Relaxed structures: Im-3m Cs(110) on Fm-3m Au(111)

5 cells of Cs(110) on 18 of Au(111), with [1-1-3] along [11-2]; the film is strained by +0.1% and −1.9% in the plane and +0.9% along its normal. The learned potential PET-MAD placed the film on the substrate, for up to three pairs of terminations. DFT then relaxed up to 6 Å on each side of the interface, with the rest of the substrate held and the rest of the film rigid, and the same atoms of each slab alone.

The interface (Au90Cs15), relaxed in r2SCAN+rVV10:
105
Lattice="-8.722 -5.0357 0 4.361 -12.5892 0 0 0 35.84" pbc="T T F"
Au -4.36 -15.949 7.113
Au -2.906 -13.431 7.113
Au 0.002 -13.431 7.113
Au -4.359 -10.913 7.113
Au -1.452 -10.913 7.113
Au 1.455 -10.913 7.113
Au -5.813 -8.396 7.113
Au -2.906 -8.396 7.113
Au 0.002 -8.396 7.113
Au 2.909 -8.396 7.113
Au -7.267 -5.878 7.113
Au -4.359 -5.878 7.113
Au -1.452 -5.878 7.113
Au 1.455 -5.878 7.113
Au -5.813 -3.36 7.113
Au -2.906 -3.36 7.113
Au 0.002 -3.36 7.113
Au -1.452 -0.842 7.113
Au -2.907 -15.111 9.541
Au -4.361 -12.593 9.541
Au -1.453 -12.593 9.541
Au 1.454 -12.593 9.541
Au -5.815 -10.075 9.541
Au -2.907 -10.075 9.541
Au 0 -10.075 9.541
Au 2.908 -10.075 9.541
Au -7.268 -7.558 9.541
Au -4.361 -7.558 9.541
Au -1.453 -7.558 9.541
Au 1.454 -7.558 9.541
Au -5.814 -5.04 9.541
Au -2.907 -5.04 9.541
Au 0 -5.04 9.541
Au -4.361 -2.522 9.541
Au -1.454 -2.522 9.541
Au 0 -0.004 9.541
Au -4.361 -14.268 11.912
Au -1.454 -14.268 11.912
Au -5.815 -11.75 11.912
Au -2.907 -11.75 11.912
Au 0 -11.75 11.912
Au 2.907 -11.75 11.912
Au -4.361 -9.232 11.912
Au -1.454 -9.232 11.912
Au 1.454 -9.232 11.912
Au -5.815 -6.714 11.912
Au -2.907 -6.714 11.912
Au 0 -6.714 11.912
Au -7.268 -4.196 11.912
Au -4.361 -4.196 11.912
Au -1.454 -4.196 11.912
Au 1.454 -4.196 11.912
Au -2.907 -1.679 11.912
Au 0 -1.679 11.912
Au -5.804 -8.372 14.234
Au 0.016 -8.371 14.236
Au -2.909 -3.338 14.239
Au -4.375 -15.933 14.254
Au -5.818 -13.409 14.284
Au -2.89 -13.412 14.251
Au -0.003 -13.399 14.281
Au 2.92 -13.416 14.269
Au -4.357 -10.896 14.278
Au -1.47 -10.901 14.27
Au 1.462 -10.903 14.277
Au -2.907 -8.383 14.283
Au -4.36 -5.865 14.282
Au -1.452 -5.85 14.278
Au 1.443 -5.865 14.282
Au -7.269 -5.844 14.278
Au -5.804 -3.353 14.277
Au 0.009 -3.353 14.28
Au -2.91 -15.097 16.608
Au -4.308 -12.6 16.649
Au -5.815 -10.031 16.63
Au -0.003 -10.041 16.599
Au -1.398 -7.554 16.625
Au -7.21 -7.533 16.628
Au -4.335 -17.597 16.736
Au 0.044 -15.08 16.666
Au 1.497 -12.6 16.697
Au 2.933 -10.05 16.723
Au -4.332 -7.551 16.713
Au -2.897 -4.997 16.677
Au -1.44 -2.518 16.651
Au -1.419 -12.569 16.77
Au -2.887 -10.062 16.766
Au 1.488 -7.538 16.755
Au -5.785 -5.036 16.75
Au 0.019 -5.029 16.781
Cs -1.621 -15.317 19.672
Cs -5.108 -11.282 19.674
Cs 0.955 -10.821 19.672
Cs -2.472 -6.686 19.677
Cs 0.117 -2.212 19.674
Cs -4.813 -14.82 24.267
Cs 1.293 -14.317 24.267
Cs -2.196 -10.288 24.267
Cs -5.685 -6.26 24.267
Cs 0.42 -5.756 24.267
Cs -1.759 -14.57 28.658
Cs -5.248 -10.541 28.658
Cs 0.858 -10.038 28.658
Cs -2.631 -6.009 28.658
Cs -0.014 -1.477 28.658

The strained slab of Im-3m Cs(110) alone (Cs15), relaxed in r2SCAN+rVV10:
15
Lattice="-8.722 -5.0357 0 4.361 -12.5892 0 0 0 22.4" pbc="T T F"
Cs -1.751 -14.273 6.793
Cs -5.24 -10.237 6.814
Cs -2.628 -5.731 6.812
Cs -0.004 -1.183 6.823
Cs 0.864 -9.744 6.851
Cs -4.871 -14.628 11.216
Cs 1.234 -14.125 11.216
Cs -2.255 -10.096 11.216
Cs -5.743 -6.068 11.216
Cs 0.362 -5.564 11.216
Cs -1.817 -14.378 15.607
Cs -5.306 -10.349 15.607
Cs 0.799 -9.846 15.607
Cs -2.689 -5.817 15.607
Cs -0.073 -1.285 15.607
